Relaxed point defects in ZrO2 (P21/c)

Each is one defect in a periodic cell, named by the atoms that it adds and removes. Nearby atoms may have rearranged, and its site needn't be the most stable one. Unless it was free, the lattice is the bulk crystal's, which may come from another functional.

One interstitial Cl atom (ClO48Zr24, net moment 1 μB), relaxed in r2SCAN with the lattice free:
73
Lattice="-6.0435 -5.2698 5.2924 -6.0293 5.2334 5.2752 8.6351 0.0496 -21.1013" pbc="T T T"
O 5.092 0.883 -17.627
Zr 6.816 -0.208 -17.348
Zr 3.92 2.428 -16.941
O 2.785 -1.223 -15.732
O 2.775 3.978 -15.701
O 4.628 1.837 -14.998
Zr 3.54 0.249 -14.335
O 1.81 -3.966 -13.263
O 1.94 1.334 -13.347
O 2.355 3.853 -13.09
O 2.268 -1.334 -13.019
O -0.864 0.982 -12.537
O 4.234 0.816 -12.372
Zr 0.777 -0.217 -12.08
O -0.419 -1.706 -11.327
O -0.418 3.483 -11.309
O 1.557 1.288 -10.707
O 1.925 -1.282 -10.407
O -1.041 1.128 -10.23
Zr 0.522 2.843 -9.519
Zr 0.371 -2.402 -9.411
Zr 2.625 0.198 -9.017
Zr -2.612 0.071 -8.946
O -0.572 4.651 -8.853
Cl -1.806 2.462 -8.652
O -0.875 -0.958 -8.618
O 1.025 1.332 -8.059
O 1.512 -1.347 -7.786
Zr -0.106 -0.27 -6.755
O -1.964 0.587 -6.817
Zr -2.941 -2.897 -6.401
Zr -3.001 2.361 -6.338
O -1.183 -1.898 -6.087
O -1.247 3.493 -6.097
O 0.589 1.257 -5.408
O -4.595 1.255 -5.35
O -4.047 -1.291 -5.181
O 1.073 -1.305 -5.154
O -2.239 -3.521 -4.422
O -2.259 1.792 -4.404
Zr -0.489 2.845 -4.191
Zr -0.505 -2.452 -4.149
Zr -3.405 0.221 -3.741
O -1.666 -0.873 -3.48
O -4.954 1.366 -2.716
O -4.472 -1.402 -2.545
O -2.674 -4.414 -1.818
O -2.657 0.843 -1.812
Zr -6.067 -0.241 -1.552
Zr -0.946 -0.249 -1.528
Zr -3.863 -2.894 -1.124
Zr -3.847 2.385 -1.099
O -2.128 -1.784 -0.836
O -5.41 1.221 -0.109
O -4.94 -1.321 0.104
O -3.097 -3.579 0.756
O -3.08 1.692 0.818
Zr -4.281 0.175 1.524
O -2.583 -0.961 1.848
O -7.71 -0.908 1.83
O -5.876 -3.942 2.526
O -5.852 1.302 2.517
O -5.387 -1.401 2.74
O -5.387 3.87 2.769
Zr -6.963 -0.265 3.751
Zr -4.746 -2.92 4.119
O -8.156 -1.799 4.473
O -6.286 1.247 5.133
O -6.264 -4.007 5.182
Zr -7.409 -2.458 6.405
Zr -7.423 2.755 6.368
Zr -10.337 0.162 6.779
O -8.641 -0.97 7.104
